Relaxed surfaces of SnV6O12 (R-3)

Miller indices refer to the conventional cell with roughly a = 9.1 Å, c = 8.4 Å. A slab's termination, or an adsorbate's site, needn't be the most stable one. Unless it was free, the lattice is the bulk crystal's, which may come from another functional.

A (0001) slab (36 O, 3 Sn and 18 V atoms, net moment 30 μB), relaxed in RPBE with the first 32 atoms held:
57
Lattice="9.1058 0 0 4.5529 7.8859 0 0 0 22.1673" pbc="T T F"
O 9.8 1.808 5.872
O 5.772 6.381 5.872
O 11.746 7.583 5.872
O 7.909 3.979 6.591
O 10.811 4.86 6.591
O 8.597 6.933 6.591
Sn 0 0 6.758
V 9.662 3.266 6.88
V 7.103 5.772 6.88
V 10.553 6.735 6.88
O 5.359 1.156 7.359
O 2.875 2.667 7.359
O 5.425 4.062 7.359
V 3.434 0.876 7.457
V 6.63 2.536 7.457
V 3.594 4.474 7.457
O 8.32 1.642 8.017
O 12.63 6.384 8.017
O 6.368 7.746 8.017
O 9.901 3.627 8.812
O 7.296 5.384 8.812
O 10.12 6.761 8.812
O 3.48 1.218 9.398
O 6.312 2.405 9.398
O 3.868 4.264 9.398
V 5.37 0.69 9.641
V 2.465 2.89 9.641
V 5.823 4.306 9.641
Sn 9.106 5.257 9.834
V 8.288 1.939 10.026
V 12.389 6.208 10.026
V 6.641 7.625 10.026
O 7.343 0.191 10.296
O 1.047 1.431 10.296
O 5.269 6.263 10.296
O 8.056 3.752 10.858
O 10.935 5.1 10.858
O 8.327 6.92 10.858
O 5.35 1.002 11.656
O 2.745 2.751 11.656
O 5.563 4.133 11.656
V 7.029 0.094 12.229
V 1.12 1.752 12.229
V 5.51 6.04 12.229
O 8.299 1.465 12.335
O 12.793 6.455 12.335
O 6.225 7.852 12.335
V 7.658 3.776 12.793
V 11.112 4.744 12.793
V 8.547 7.251 12.793
Sn 4.553 2.629 12.906
O 9.614 3.581 13.074
O 7.4 5.655 13.074
O 10.303 6.535 13.074
O 3.869 0.821 13.803
O 6.461 2.94 13.803
O 3.329 4.125 13.803

A (0001) slab with N added as an adsorbate (1 N, 36 O, 3 Sn and 18 V atoms, net moment 27 μB), relaxed in RPBE with the first 32 atoms held:
58
Lattice="9.1058 0 0 4.5529 7.8859 0 0 0 22.1673" pbc="T T F"
O 9.8 1.808 5.872
O 5.772 6.381 5.872
O 11.746 7.583 5.872
O 7.909 3.979 6.591
O 10.811 4.86 6.591
O 8.597 6.933 6.591
Sn 0 0 6.758
V 9.662 3.266 6.88
V 7.103 5.772 6.88
V 10.553 6.735 6.88
O 5.359 1.156 7.359
O 2.875 2.667 7.359
O 5.425 4.062 7.359
V 3.434 0.876 7.457
V 6.63 2.536 7.457
V 3.594 4.474 7.457
O 8.32 1.642 8.017
O 12.63 6.384 8.017
O 6.368 7.746 8.017
O 9.901 3.627 8.812
O 7.296 5.384 8.812
O 10.12 6.761 8.812
O 3.48 1.218 9.398
O 6.312 2.405 9.398
O 3.868 4.264 9.398
V 5.37 0.69 9.641
V 2.465 2.89 9.641
V 5.823 4.306 9.641
Sn 9.106 5.257 9.834
V 8.288 1.939 10.026
V 12.389 6.208 10.026
V 6.641 7.625 10.026
O 5.233 6.344 10.059
O 7.34 0.216 10.282
O 1.047 1.463 10.309
O 10.892 5.054 10.812
O 8.42 6.973 10.778
O 8.026 3.729 10.856
O 2.816 2.779 11.628
O 5.381 1.009 11.673
O 5.611 4.264 11.751
O 12.694 6.261 12.066
O 6.441 7.842 12.132
V 7.086 0.055 12.214
V 1.144 1.797 12.275
O 8.456 1.187 12.444
V 11.201 4.849 12.746
V 5.543 6.185 12.677
V 8.591 7.383 12.727
V 7.741 3.907 12.768
Sn 4.635 2.721 12.864
O 9.621 3.652 13.007
O 7.647 5.703 13.039
O 10.374 6.613 13.065
O 6.623 2.961 13.73
O 3.889 0.928 13.761
O 3.232 4.109 13.803
N 5.232 6.277 14.202

A (0001) slab (36 O, 3 Sn and 18 V atoms, net moment 30 μB), relaxed in RPBE with the first 32 atoms held:
57
Lattice="9.1058 0 0 4.5529 7.8859 0 0 0 22.1673" pbc="T T F"
O 9.8 1.808 5.872
O 5.772 6.381 5.872
O 11.746 7.583 5.872
O 7.909 3.979 6.591
O 10.811 4.86 6.591
O 8.597 6.933 6.591
Sn 0 0 6.758
V 9.662 3.266 6.88
V 7.103 5.772 6.88
V 10.553 6.735 6.88
O 5.359 1.156 7.359
O 2.875 2.667 7.359
O 5.425 4.062 7.359
V 3.434 0.876 7.457
V 6.63 2.536 7.457
V 3.594 4.474 7.457
O 8.32 1.642 8.017
O 12.63 6.384 8.017
O 6.368 7.746 8.017
O 9.901 3.627 8.812
O 7.296 5.384 8.812
O 10.12 6.761 8.812
O 3.48 1.218 9.398
O 6.312 2.405 9.398
O 3.868 4.264 9.398
V 5.37 0.69 9.641
V 2.465 2.89 9.641
V 5.823 4.306 9.641
Sn 9.106 5.257 9.834
V 8.288 1.939 10.026
V 12.389 6.208 10.026
V 6.641 7.625 10.026
O 7.333 0.193 10.341
O 1.03 1.444 10.308
O 5.25 6.272 10.277
O 8.356 6.902 10.835
O 8.02 3.738 10.851
O 10.935 5.119 10.868
O 5.314 1.02 11.676
O 2.754 2.776 11.658
O 5.603 4.206 11.693
V 5.5 6.118 12.207
O 6.419 7.85 12.166
V 6.999 0.095 12.285
V 1.056 1.815 12.265
O 8.386 1.278 12.444
O 3.737 6.451 12.4
V 7.569 3.883 12.772
V 11.072 4.782 12.799
V 8.465 7.332 12.775
Sn 4.515 2.665 12.905
O 9.569 3.639 13.017
O 7.334 5.721 13.134
O 10.276 6.562 13.069
O 3.826 0.854 13.826
O 6.455 2.922 13.764
O 3.241 4.129 13.834

A (0001) slab (48 O, 4 Sn and 24 V atoms, net moment 40 μB), relaxed in RPBE with the first 32 atoms held:
76
Lattice="9.1058 0 0 4.5529 7.8859 0 0 0 24.9493" pbc="T T F"
O 3.48 1.218 10.648
O 6.312 2.405 10.648
O 3.868 4.264 10.648
V 5.37 0.69 10.891
V 2.465 2.89 10.891
V 5.823 4.306 10.891
Sn 9.106 5.257 11.084
V 8.288 1.939 11.276
V 12.389 6.208 11.276
V 6.641 7.625 11.276
O 7.347 0.224 11.519
O 1.073 1.411 11.519
O 5.238 6.251 11.519
O 8.092 3.754 12.105
O 10.915 5.131 12.105
O 8.311 6.888 12.105
O 5.348 0.998 12.844
O 2.743 2.755 12.844
O 5.567 4.132 12.844
O 8.42 1.635 13.431
O 12.585 6.475 13.431
O 6.312 7.662 13.431
V 7.018 0.261 13.673
V 1.27 1.677 13.673
V 5.37 5.947 13.673
Sn 4.553 2.629 13.866
V 7.836 3.58 14.058
V 11.194 4.996 14.058
V 8.288 7.196 14.058
O 9.791 3.622 14.301
O 7.347 5.481 14.301
O 10.179 6.668 14.301
O 9.797 1.821 7.098
O 5.784 6.377 7.098
O 11.736 7.574 7.098
O 7.894 3.994 7.832
O 10.806 4.84 7.832
O 8.617 6.938 7.832
Sn 0 0 7.984
V 9.625 3.255 8.123
V 7.112 5.809 8.123
V 10.58 6.708 8.123
O 5.357 1.185 8.598
O 2.9 2.654 8.598
O 5.401 4.047 8.598
V 3.443 0.877 8.707
V 6.625 2.543 8.707
V 3.591 4.466 8.707
O 8.316 1.66 9.222
O 12.616 6.372 9.222
O 6.385 7.739 9.222
O 9.899 3.609 10.047
O 7.282 5.395 10.047
O 10.137 6.768 10.047
O 3.522 1.118 14.902
O 6.377 2.491 14.902
O 3.76 4.277 14.902
O 7.273 0.146 15.728
O 1.043 1.514 15.728
O 5.342 6.226 15.728
V 10.068 3.42 16.242
V 7.034 5.343 16.242
V 10.216 7.009 16.242
O 8.257 3.839 16.351
O 10.758 5.232 16.351
O 8.302 6.701 16.351
V 3.078 1.178 16.827
V 6.546 2.077 16.827
V 4.034 4.631 16.827
Sn 0 0 16.965
O 5.041 0.948 17.118
O 2.853 3.046 17.118
O 5.764 3.892 17.118
O 1.923 0.312 17.851
O 7.875 1.509 17.851
O 3.861 6.065 17.851

A (0001) slab (48 O, 4 Sn and 24 V atoms, net moment 40 μB), relaxed in RPBE with the first 38 atoms held:
76
Lattice="9.1058 0 0 4.5529 7.8859 0 0 0 24.9493" pbc="T T F"
O 9.797 1.821 5.848
O 5.784 6.377 5.848
O 11.736 7.574 5.848
O 7.894 3.994 6.582
O 10.806 4.84 6.582
O 8.617 6.938 6.582
Sn 0 0 6.734
V 9.625 3.255 6.873
V 7.112 5.809 6.873
V 10.58 6.708 6.873
O 5.357 1.185 7.348
O 2.9 2.654 7.348
O 5.401 4.047 7.348
V 3.443 0.877 7.457
V 6.625 2.543 7.457
V 3.591 4.466 7.457
O 8.316 1.66 7.972
O 12.616 6.372 7.972
O 6.385 7.739 7.972
O 9.899 3.609 8.797
O 7.282 5.395 8.797
O 10.137 6.768 8.797
O 3.48 1.218 9.398
O 6.312 2.405 9.398
O 3.868 4.264 9.398
V 5.37 0.69 9.641
V 2.465 2.89 9.641
V 5.823 4.306 9.641
Sn 9.106 5.257 9.834
V 8.288 1.939 10.026
V 12.389 6.208 10.026
V 6.641 7.625 10.026
O 7.347 0.224 10.269
O 1.073 1.411 10.269
O 5.238 6.251 10.269
O 8.092 3.754 10.855
O 10.915 5.131 10.855
O 8.311 6.888 10.855
O 5.405 1.088 11.516
O 2.793 2.661 11.516
O 5.461 4.137 11.516
O 8.558 1.634 12.232
O 12.517 6.594 12.232
O 6.242 7.543 12.232
V 7.034 0.455 12.47
V 1.43 1.567 12.47
V 5.195 5.864 12.47
Sn 4.553 2.629 12.592
V 8.05 3.473 12.818
V 11.179 5.235 12.818
V 8.089 7.064 12.818
O 10.031 3.625 13.072
O 7.23 5.272 13.072
O 10.057 6.875 13.072
O 3.408 1.124 13.551
O 6.429 2.389 13.551
O 3.822 4.373 13.551
O 7.287 0.188 14.53
O 1.073 1.481 14.53
O 5.299 6.216 14.53
V 10.158 3.447 14.972
O 8.337 3.795 15.032
V 7.012 5.251 14.972
O 10.756 5.322 15.032
O 8.224 6.654 15.032
V 10.147 7.073 14.972
V 3 1.192 15.532
V 6.573 2.002 15.532
V 4.085 4.692 15.532
Sn 0 0 15.784
O 5.004 0.933 15.795
O 2.858 3.086 15.795
O 5.796 3.868 15.795
O 1.955 0.332 16.648
O 7.841 1.527 16.648
O 3.863 6.027 16.648

A (0001) slab with CO added as an adsorbate (1 C, 49 O, 4 Sn and 24 V atoms, net moment 38 μB), relaxed in RPBE with the first 38 atoms held:
78
Lattice="9.1058 0 0 4.5529 7.8859 0 0 0 24.9493" pbc="T T F"
O 9.797 1.821 5.848
O 5.784 6.377 5.848
O 11.736 7.574 5.848
O 7.894 3.994 6.582
O 10.806 4.84 6.582
O 8.617 6.938 6.582
Sn 0 0 6.734
V 9.625 3.255 6.873
V 7.112 5.809 6.873
V 10.58 6.708 6.873
O 5.357 1.185 7.348
O 2.9 2.654 7.348
O 5.401 4.047 7.348
V 3.443 0.877 7.457
V 6.625 2.543 7.457
V 3.591 4.466 7.457
O 8.316 1.66 7.972
O 12.616 6.372 7.972
O 6.385 7.739 7.972
O 9.899 3.609 8.797
O 7.282 5.395 8.797
O 10.137 6.768 8.797
O 3.48 1.218 9.398
O 6.312 2.405 9.398
O 3.868 4.264 9.398
V 5.37 0.69 9.641
V 2.465 2.89 9.641
V 5.823 4.306 9.641
Sn 9.106 5.257 9.834
V 8.288 1.939 10.026
V 12.389 6.208 10.026
V 6.641 7.625 10.026
O 7.347 0.224 10.269
O 1.073 1.411 10.269
O 5.238 6.251 10.269
O 8.092 3.754 10.855
O 10.915 5.131 10.855
O 8.311 6.888 10.855
O 5.411 1.074 11.509
O 2.788 2.641 11.499
O 5.489 4.143 11.49
O 6.244 7.539 12.248
O 8.578 1.621 12.29
O 12.51 6.618 12.293
V 1.453 1.564 12.478
V 5.191 5.853 12.502
V 7.002 0.491 12.614
Sn 4.563 2.62 12.558
V 8.036 3.48 12.775
V 8.138 7.044 12.814
V 11.202 5.316 12.859
O 9.997 3.689 13.017
O 7.223 5.299 13.09
O 10.051 6.935 13.163
O 3.405 1.075 13.492
O 6.452 2.424 13.473
O 3.85 4.347 13.456
O 1.211 1.642 14.554
O 5.253 6.201 14.59
O 7.222 0.311 14.697
V 10.123 3.531 14.92
O 11.032 5.316 14.858
O 8.33 3.711 15.038
V 6.947 5.274 14.988
O 8.294 6.464 15.16
V 10.095 7.106 15.259
V 3.009 1.38 15.498
V 3.967 4.751 15.528
V 6.515 2.121 15.577
O 4.911 1.165 15.671
O 5.733 3.921 15.729
O 2.791 3.181 15.877
Sn 9.042 0.041 16.063
O 2.408 0.496 16.732
O 3.783 5.73 16.845
O 7.362 1.857 16.953
C 10.179 6.873 17.345
O 10.114 6.709 18.476

A (0001) slab (48 O, 4 Sn and 24 V atoms, net moment 38 μB), relaxed in RPBE with the first 38 atoms held:
76
Lattice="9.1058 0 0 4.5529 7.8859 0 0 0 24.9493" pbc="T T F"
O 9.797 1.821 5.848
O 5.784 6.377 5.848
O 11.736 7.574 5.848
O 7.894 3.994 6.582
O 10.806 4.84 6.582
O 8.617 6.938 6.582
Sn 0 0 6.734
V 9.625 3.255 6.873
V 7.112 5.809 6.873
V 10.58 6.708 6.873
O 5.357 1.185 7.348
O 2.9 2.654 7.348
O 5.401 4.047 7.348
V 3.443 0.877 7.457
V 6.625 2.543 7.457
V 3.591 4.466 7.457
O 8.316 1.66 7.972
O 12.616 6.372 7.972
O 6.385 7.739 7.972
O 9.899 3.609 8.797
O 7.282 5.395 8.797
O 10.137 6.768 8.797
O 3.48 1.218 9.398
O 6.312 2.405 9.398
O 3.868 4.264 9.398
V 5.37 0.69 9.641
V 2.465 2.89 9.641
V 5.823 4.306 9.641
Sn 9.106 5.257 9.834
V 8.288 1.939 10.026
V 12.389 6.208 10.026
V 6.641 7.625 10.026
O 7.347 0.224 10.269
O 1.073 1.411 10.269
O 5.238 6.251 10.269
O 8.092 3.754 10.855
O 10.915 5.131 10.855
O 8.311 6.888 10.855
O 5.412 1.072 11.517
O 2.787 2.649 11.512
O 5.494 4.141 11.497
O 8.572 1.634 12.273
O 12.518 6.62 12.297
O 6.233 7.542 12.26
V 1.442 1.572 12.494
V 5.194 5.85 12.518
V 7.024 0.497 12.569
Sn 4.566 2.621 12.562
V 8.022 3.5 12.772
V 11.234 5.266 12.831
V 8.108 7.054 12.801
O 9.978 3.683 13.027
O 7.208 5.299 13.112
O 10.047 6.872 13.106
O 3.428 1.072 13.516
O 6.456 2.433 13.491
O 3.849 4.347 13.467
O 1.198 1.637 14.559
O 5.246 6.189 14.621
O 7.194 0.303 14.651
V 10.124 3.534 14.929
O 11.013 5.33 14.879
V 6.943 5.254 15.028
V 10.05 7.136 15.024
O 8.37 3.766 15.102
O 8.3 6.486 15.134
V 2.987 1.332 15.518
V 6.475 2.058 15.582
V 3.958 4.733 15.561
O 5.704 3.862 15.729
O 4.92 1.031 15.765
O 2.789 3.16 15.868
Sn 9.055 0.008 16.075
O 2.34 0.457 16.743
O 7.376 1.853 16.925
O 3.773 5.709 16.879

A (21-31) slab (48 O, 4 Sn and 24 V atoms, net moment 36 μB), relaxed in r2SCAN with the first 30 atoms held:
76
Lattice="5.8468 0 0 -2.8513 11.7729 0 0 0 26.8829" pbc="T T F"
O -0.891 4.893 11.327
O 0.948 8.613 11.33
V 2.908 9.146 11.76
O 3.72 2.661 11.888
O -1.161 9.941 11.943
Sn 0.999 5.058 12.062
O 3.158 0.174 12.181
O -1.723 7.454 12.236
V 4.936 0.969 12.364
O 1.049 1.502 12.794
O 2.888 5.222 12.797
V -0.13 8.358 12.943
O 0.674 6.614 13.331
O 2.808 11.169 13.282
V 4.076 3.801 13.438
V -1.081 11.371 13.445
O 0.187 4.003 13.601
O 2.322 8.559 13.552
V 3.126 6.814 13.94
O 4.798 1.898 14.089
O 0.108 9.951 14.086
V 0.911 2.43 14.518
O -1.128 7.719 14.647
O 2.689 3.226 14.702
Sn 1.997 10.115 14.821
O 4.157 5.231 14.939
O 2.126 0.738 14.995
V 0.088 6.027 15.123
O 2.047 6.559 15.553
O -1.961 10.279 15.556
O -1.331 7.304 7.374
O -2.272 9.813 7.883
O 1.164 5.948 8.034
V -0.558 5.718 8.241
V -1.488 8.547 8.538
O 0.028 3.9 8.827
Sn 0.045 0.09 9.004
O 3.679 5.114 9.002
O 0.093 9.252 9.038
V 1.894 4.38 9.198
O 3.135 2.696 9.344
V 1.171 7.686 9.625
O -0.544 6.877 9.729
O 3.103 8.156 9.904
O 1.985 0.135 9.988
V 4.604 3.233 10.123
O 1.842 6 10.471
O -0.346 1.626 10.6
O 2.168 10.721 10.642
V 0.223 10.54 10.715
V 3.784 6.276 10.765
O 1.436 3.506 10.898
V 2.125 1.75 11.154
V 3.722 1.649 15.729
O 1.559 11.666 15.985
V -0.789 8.897 16.118
O 0.828 4.452 16.241
V 2.773 4.632 16.168
O 0.346 1.774 16.283
O 1.153 9.172 16.411
V 1.243 0.166 16.76
O 3.861 3.265 16.895
O -0.107 7.016 16.979
O 3.539 8.295 17.154
V 1.824 7.487 17.258
O 2.712 0.704 17.539
V 1.102 10.792 17.685
O 2.903 5.921 17.845
Sn -0.045 3.31 17.879
O -0.684 10.059 17.881
O 2.968 11.273 18.056
V -1.363 6.626 18.345
V 3.553 9.454 18.642
O 1.831 9.224 18.849
O -0.579 5.36 19
O -1.52 7.868 19.509

A (3-1-21) slab (48 O, 4 Sn and 24 V atoms, net moment 40 μB), relaxed in r2SCAN with the first 36 atoms held:
76
Lattice="5.8468 0 0 2.8513 11.7729 0 0 0 24.7363" pbc="T T F"
O 5.173 5.272 10.226
O 4.899 8.101 10.209
O 1.889 0.4 10.351
O 1.69 3.159 10.399
O 5.035 1.831 10.636
V 2.721 4.987 10.801
V 3.078 1.861 10.894
V 2.939 8.178 10.889
Sn 0 0 10.989
V 5.759 3.595 11.089
V 5.62 9.912 11.084
V 5.977 6.786 11.177
O 3.663 9.942 11.342
O 7.008 8.614 11.579
O 6.809 11.373 11.627
O 3.8 3.672 11.768
O 3.525 6.501 11.751
O 6.975 5.133 11.939
O 2.722 1.582 12.797
O 0.325 0.215 12.985
O 5.897 3.043 12.968
O 5.739 7.115 13.109
O 5.54 9.874 13.157
O 3.038 8.547 13.394
V 3.938 3.12 13.648
V 6.571 11.702 13.56
Sn 3.85 6.715 13.747
V 6.928 8.576 13.652
V 6.619 4.855 13.842
V 3.762 10.311 13.847
V 1.129 1.729 13.935
O 4.661 4.884 14.101
O 2.16 3.557 14.337
O 1.961 6.315 14.386
O 4.524 1.443 14.51
O 7.649 10.387 14.527
O 4.2 10.086 7.343
O 6.72 11.729 7.374
O 6.594 5.794 7.512
O 1.018 1.435 7.659
O 3.844 6.977 7.735
O 6.574 8.401 7.652
V 7.465 10.075 8.095
Sn 4.82 5.232 8.246
V 1.921 7.014 8.182
V 4.982 1.376 8.306
O 5.542 3.349 8.254
V 4.692 8.766 8.274
V 2.18 0.094 8.354
V 1.681 3.113 8.416
O 3.159 1.865 8.814
O 2.935 4.625 8.755
O 8.469 11.443 9.038
O 2.783 8.771 9.05
O 5.883 10.197 9.205
O 1.734 6.645 10
O 2.116 0.07 14.737
O 6.665 8.291 15.532
O 4.079 7.046 15.698
O 3.918 9.717 15.686
O 6.537 4.85 15.922
O 0.915 2.09 15.981
V 2.169 3.603 16.321
V 4.715 5.339 16.43
V 1.67 6.622 16.382
Sn 4.877 1.484 16.49
O 4.155 3.367 16.483
V 7.856 9.722 16.463
V 5.083 8.413 16.642
V 4.78 11.474 16.554
O 2.857 11.512 17.001
O 2.832 5.281 17.077
O 5.974 10.088 17.085
O 3.103 0.922 17.224
O 5.828 6.759 17.362
O 2.501 8.403 17.393

A (11-23) slab (60 O, 5 Sn and 30 V atoms, net moment 48 μB), relaxed in r2SCAN with the first 36 atoms held:
95
Lattice="5.8468 0 0 -0.9985 13.9027 0 0 0 26.616" pbc="T T F"
O 0.05 0.281 11.087
O 5.173 3.812 11.189
V 2.079 6.473 11.223
V 2.721 3.183 11.312
V 2.939 13.69 11.562
O 0.692 7.656 11.952
O 1.128 2.369 12.12
Sn 3.85 10.532 12.14
O -0.108 11.282 12.069
O 1.723 4.793 12.16
O 1.961 9.782 12.211
O 1.161 13.409 12.328
V 4.761 7.374 12.718
V 0.13 3.979 12.968
V 0.772 0.688 13.057
O 3.525 3.349 13.091
O 4.661 0.501 13.237
O 2.801 6.881 13.193
O 4.899 5.547 13.423
O 3.038 11.926 13.379
O 4.174 9.079 13.525
V 1.723 8.449 13.648
V 1.081 11.739 13.559
V 2.939 5.054 13.898
O -0.307 12.922 14.288
O -0.108 2.645 14.405
O 1.961 1.146 14.547
Sn 3.85 1.896 14.476
O 0.129 7.635 14.456
O 0.725 10.059 14.496
O 1.161 4.772 14.664
V 3.762 12.64 15.054
V 4.978 9.245 15.304
V -0.227 5.954 15.393
O 2.527 8.615 15.427
O 1.802 12.147 15.529
O -0.003 10.912 6.645
Sn 4.536 13.734 7.092
O 1.533 5.98 7.44
O 2.167 0.894 7.528
O 2.74 12.477 7.461
V -0.292 10.699 8.189
O 4.7 6.741 8.409
V 0.783 7.143 8.476
O 4.672 1.213 8.594
V 1.456 4.406 8.604
O 3.732 10.109 8.563
O -0.266 3.736 8.675
O 0.043 8.864 8.688
O -0.859 12.469 8.773
V 2.92 1.105 8.941
V 2.837 11.735 8.947
V 4.012 8.319 9.346
O 1.79 2.447 9.539
O 1.139 10.978 9.564
Sn 4.716 5.204 9.783
O 2.092 8.008 9.769
O 1.708 13.452 9.804
O 2.853 4.601 9.899
O 0.794 5.876 9.857
V 5.675 2.112 10.25
V 0.037 12.621 10.598
V 0.825 9.312 10.678
O 3.52 11.971 10.754
O 3.783 1.62 10.91
O 4.711 9.147 10.928
O 4.022 6.741 10.962
O 3.678 5.728 15.563
O 4.213 0.454 15.847
O 3.019 3.214 15.824
O 3.943 10.828 15.77
V 1.015 3.119 15.903
V 0.775 13.69 16.007
V 1.966 10.271 16.429
O 4.825 7.838 16.744
O 0.644 1.429 16.812
O 1.038 6.485 16.784
Sn 2.975 7.144 16.801
O -0.299 4.372 16.864
O -0.885 12.907 16.976
O 0.119 9.989 17.342
V 3.666 3.857 17.454
V 4.546 11.199 17.488
V 4.779 0.711 17.678
O 2.784 0.238 17.873
V 0.384 7.957 18.038
O 2.123 8.545 17.972
O 1.725 3.369 18.064
V 1.018 5.179 18.144
O 2.964 5.51 18.144
O 2.993 11.029 18.076
O 4.184 2.476 18.3
V 1.584 1.452 18.423
O 0.26 0.796 19.222
O 0.283 6.327 19.188

A (2-1-13) slab (60 O, 5 Sn and 30 V atoms, net moment 48 μB), relaxed in r2SCAN with the first 34 atoms held:
95
Lattice="5.8468 0 0 0.9985 13.9027 0 0 0 26.0799" pbc="T T F"
O 4.956 13.219 10.911
V 2.127 2.559 10.976
Sn 0 0 11.228
O 1.889 0.683 11.545
V 4.718 11.343 11.48
V 2.769 8.309 11.73
O 1.323 11.949 11.692
O 0.811 8.057 11.792
O 3.125 10.233 11.768
O 2.689 6.247 11.952
O 1.049 3.684 12.16
V 4.936 3.019 12.321
V 0.911 5.618 12.472
O 4.798 4.953 12.633
O 3.158 2.389 12.841
O 5.035 0.58 13.001
O 3.72 12.307 13.024
V 3.078 0.327 13.062
O 5.522 10.59 13.101
O 3.958 7.953 13.247
V 2.127 11.196 13.312
Sn 5.847 8.637 13.564
V 3.72 6.077 13.816
O 1.889 9.32 13.881
O 6.171 6.683 14.028
O 5.66 2.791 14.128
V 1.77 3.043 14.066
O 2.126 4.966 14.104
O 1.69 0.981 14.288
O 1.049 12.32 14.496
V 4.936 11.656 14.657
V 5.759 0.351 14.808
O 4.798 13.589 14.969
O 3.158 11.026 15.177
O 1.991 2.709 6.693
O 1.812 0.017 7.394
V 1.686 1.75 7.917
V 1.099 13.089 7.898
O 5.09 12.658 7.97
O 5.708 1.35 8.112
O 4.362 9.172 8.138
O 1.134 11.14 8.238
O 5.086 4.265 8.281
O 1.003 7.259 8.393
V 5.118 10.701 8.541
V 2.981 7.794 8.742
Sn 1.009 5.227 8.832
O 3.148 1.575 9.116
V 4.887 2.726 9.13
O 2.962 5.866 9.088
V 3.87 13.434 9.231
O 1.233 3.227 9.304
O 3.738 11.463 9.622
O 1.897 13.12 9.591
O 2.04 8.961 9.873
V 6.011 8.137 9.98
V 1.901 10.938 10.076
O 5.758 10.14 10.241
O 4.126 7.662 10.397
O 5.998 5.88 10.545
O 3.765 3.626 10.635
V 4.024 5.58 10.723
O 5.493 1.931 10.757
O 2.616 7.051 15.293
V 3.087 8.904 15.322
O 5.03 9.361 15.277
O 4.564 5.394 15.537
V 1.119 6.03 15.562
O 2.882 2.699 15.803
Sn 4.919 3.399 15.964
V 2.802 0.764 16.055
O 0.921 4.228 16.238
V 1.787 11.634 16.392
O 2.096 13.611 16.367
O 5.303 1.48 16.499
O 1.709 9.558 16.641
O 5.699 11.438 16.698
O 6.166 7.275 16.892
V 5.633 9.223 17.083
O 3.833 8.18 17.155
V 4.133 6.155 17.352
V 2.248 3.744 17.483
O 4.098 4.08 17.682
O 2.736 0.61 17.774
V 0.788 0.888 17.886
O 2.266 5.678 17.928
O 2.753 11.323 18.008
V 2.883 9.41 18.203
O 1.354 2.701 18.437
V 0.93 6.83 18.569
Sn 4.727 12.015 18.636
O 4.727 9.844 18.65
O 5.223 6.263 18.976
O 0.151 0.068 19.081
O 1.764 8.395 19.13

A (12-32) slab (60 O, 5 Sn and 30 V atoms, net moment 46 μB), relaxed in r2SCAN with the first 33 atoms held:
95
Lattice="7.5296 0 0 1.5507 10.5749 0 0 0 26.4669" pbc="T T F"
V 4.536 1.565 11.097
O 4.26 5.233 11.706
O 5.116 10.558 11.738
O 1.377 7.158 11.813
O 0.602 1.837 11.902
O 5.601 2.947 12.023
O 1.875 4.605 12.05
O 6.318 8.309 12.033
O 2.592 9.966 12.059
O 6.04 0.501 12.18
O 3.077 2.355 12.344
O 6.816 5.755 12.269
O 3.933 7.681 12.376
V 2.106 0.773 12.985
V 3.62 4.052 13.153
V 5.48 6.841 13.238
Sn 2.214 8.349 13.233
V 6.477 9.857 13.229
V 6.787 2.072 13.314
V 8.301 5.35 13.482
O 7.33 3.768 14.123
O 8.025 9.018 14.09
O 3.591 0.368 14.198
O 4.367 5.622 14.287
O 1.002 1.519 14.417
O 4.806 3.176 14.444
O 1.836 6.732 14.407
O 5.64 8.389 14.434
O 2.275 4.286 14.565
O 6.841 6.14 14.729
O 3.051 9.54 14.654
O 6.147 0.89 14.761
V 5.871 4.558 15.37
O 3.29 2.906 7.147
O 3.731 8.146 7.471
O 7.699 4.056 7.619
O 4.38 0.057 7.705
O 8.394 9.431 7.668
Sn 2.343 0.735 7.89
O 4.322 5.439 7.921
V 4.748 7.051 8.345
V 3.702 3.728 8.479
V 6.964 2.654 8.745
V 7.109 9.915 8.66
V 2.303 8.479 8.758
V 8.123 5.162 8.872
O 1.3 6.861 9.21
O 5.353 3.464 9.306
O 5.982 8.604 9.394
O 0.807 1.65 9.47
O 2.374 4.567 9.549
O 6.46 6.097 9.535
O 5.948 0.932 9.57
O 3.303 9.876 9.616
O 3.248 2.149 9.763
O 3.753 7.344 9.875
O 8.352 9.177 10.143
O 7.667 3.867 10.177
V 7.41 7.573 10.605
V 7.544 0.322 10.734
V 1.785 2.959 10.835
Sn 5.933 4.607 10.903
V 2.686 6.079 10.886
V 4.529 8.921 10.912
V 0.191 0.044 15.581
Sn 4.474 1.517 15.564
V 1.093 3.165 15.632
V 7.429 7.777 15.555
V 2.863 5.801 15.733
V 4.548 9.125 15.862
O 2.74 2.256 16.29
O 3.606 7.521 16.324
O 8.204 9.355 16.591
O 7.159 3.974 16.704
O 3.947 0.026 16.932
O 0.504 1.556 16.918
O 4.459 5.191 16.897
O 1.125 6.822 16.851
O 2.07 4.474 16.997
O 5.976 8.094 17.073
O 5.054 2.659 17.161
O 3.128 9.837 17.257
V 2.284 0.961 17.595
V 3.443 3.469 17.722
V 2.125 8.219 17.709
V 4.849 6.783 17.807
V 6.705 2.395 17.988
V 7.21 9.647 18.122
O 6.085 0.684 18.546
Sn 8.064 5.389 18.577
O 2.708 2.067 18.848
O 6.027 6.066 18.762
O 3.563 7.268 18.799
O 8.226 8.552 18.996
O 7.117 3.217 19.32
